Relaxed point defects in Ba2GeN2 (P42/mbc)

Each is one defect in a periodic cell, named by the atoms that it adds and removes. Nearby atoms may have rearranged, and its site needn't be the most stable one. Unless it was free, the lattice is the bulk crystal's, which may come from another functional.

One N vacancy (Ba32Ge16N31), relaxed in r2SCAN:
79
Lattice="0 0 11.5579 12.3835 0 0 0 12.3835 0" pbc="T T T"
N 4.155 0.156 0
Ba 10.562 1.081 0
Ge 3.184 1.749 0
Ba 6.479 1.912 0
Ba 0.247 4.372 0
Ge 9.382 4.408 0
N 7.541 4.597 0
Ba 4.515 5.101 0
N 10.337 6.035 0
N 2.028 6.369 0
Ba 7.801 7.254 0
N 4.835 7.785 0
Ge 2.991 7.995 0
Ba 12.053 8.112 0
Ba 5.899 10.478 0
Ge 9.241 10.574 0
N 11.089 10.835 0
Ba 1.627 11.219 0
N 8.278 12.2 0
Ge 4.414 3.016 2.847
Ba 8.05 0.285 2.916
N 10.82 1.329 2.862
N 6.036 2.06 2.889
Ge 10.616 3.177 2.87
N 12.253 4.111 2.861
Ba 7.275 4.55 2.891
N 4.61 4.866 2.87
Ba 1.898 5.905 2.891
Ba 10.476 6.519 2.9
N 7.792 7.519 2.889
Ba 5.105 7.806 2.887
N 0.152 8.284 2.893
Ge 1.782 9.222 2.883
Ge 7.978 9.363 2.902
N 6.351 10.304 2.889
Ba 11.304 10.79 2.897
N 1.588 11.076 2.861
Ba 4.274 12.089 2.879
Ba 1.106 1.653 2.993
N 4.1 0.135 5.779
Ba 10.725 1.081 5.779
N 1.296 1.555 5.779
Ge 3.163 1.767 5.779
Ba 6.463 1.899 5.779
Ba 0.275 4.326 5.779
Ge 9.37 4.397 5.779
N 7.524 4.578 5.779
Ba 4.52 5.066 5.779
N 10.309 6.031 5.779
N 2.06 6.343 5.779
Ba 7.785 7.246 5.779
N 4.858 7.754 5.779
Ge 3.014 7.965 5.779
Ba 12.064 8.105 5.779
Ba 5.857 10.471 5.779
Ge 9.187 10.588 5.779
N 11.031 10.786 5.779
Ba 1.633 11.269 5.779
N 8.248 12.221 5.779
Ba 8.05 0.285 8.642
Ba 1.106 1.653 8.564
N 10.82 1.329 8.695
N 6.036 2.06 8.669
Ge 4.414 3.016 8.711
Ge 10.616 3.177 8.688
N 12.253 4.111 8.697
Ba 7.275 4.55 8.667
N 4.61 4.866 8.688
Ba 1.898 5.905 8.667
Ba 10.476 6.519 8.658
N 7.792 7.519 8.669
Ba 5.105 7.806 8.671
N 0.152 8.284 8.665
Ge 1.782 9.222 8.675
Ge 7.978 9.363 8.656
N 6.351 10.304 8.669
Ba 11.304 10.79 8.661
N 1.588 11.076 8.697
Ba 4.274 12.089 8.679
